Crystal record: TiNbGeC (P63mc)

TiNbGeC was derived from TiNbGaC (P63mc; itself a constructed crystal) by replacing Ga by Ge.

We optimised the atoms and lattice with plane-wave r2SCAN, keeping the symmetry. For comparison we relaxed it with the hybrid HSE06 and PBEsol.

Computing times, on virtual CPUs of a shared AMD EPYC server
Method | k-points | One run
r2SCAN | 15×15×3 | 44 s on 1 CPU
PBEsol | 15×15×3 | 35 s on 1 CPU
r2SCAN+SOC | 15×15×3 | 2.5 min on 1 CPU
HSE06 | 12×12×3 | 53 s on 6 CPUs
One run is the wall time to compute the 8-atom cell from scratch, at fixed geometry with those k-points, plus any analysis of its bands, orbitals and charges, which differs between methods.

The formation energy's elemental references include diamond-cubic C. The resistivity is only the part that phonons cause in a perfect, ordered crystal, by the Boltzmann equation with harmonic phonons and no thermal expansion. In tests, half of 74 compounds measured 1.1 to 2 times r2SCAN's value, or 1.2 to 2.1 times PBEsol's, in part from their defects. A quarter measured more, carbides often several times as much, and a few about a third less than was computed. The mean over directions is the inverse of the mean conductivity, and is near a polycrystal's value. HSE06 tends to make a metal's bands too wide and its moments too large, so a GGA is often nearer to measurement.

The crystal is hexagonal (P63mc). Its primitive cell in fractional coordinates:
a, b, c = 3.122, 3.122, 13.058 Å; α, β, γ = 90°, 90°, 120°
C 0 0 0.4176
C 0 0 0.9176
Ti 0.3333 0.6667 0.0035
Ti 0.6667 0.3333 0.5035
Ge 0.3333 0.6667 0.6599
Ge 0.6667 0.3333 0.1599
Nb 0.3333 0.6667 0.3211
Nb 0.6667 0.3333 0.8211

Property | r2SCAN | HSE06 | PBEsol
Formation energy (eV/atom) | −0.773 | −0.796 | −0.778
Volume per atom (Å³) | 13.78 | 13.56 | 13.49
Resistivity from phonons at 300 K (mean over directions), in μΩ cm | 27.0 | n/a | 21.9
Bulk modulus (GPa) | n/a | n/a | 187

It has no band gap in r2SCAN, and the states at the Fermi level are mainly Nb d and Ti d. It has none in HSE06 either.

At 0 K, r2SCAN finds no imaginary vibration in a supercell of 400 atoms.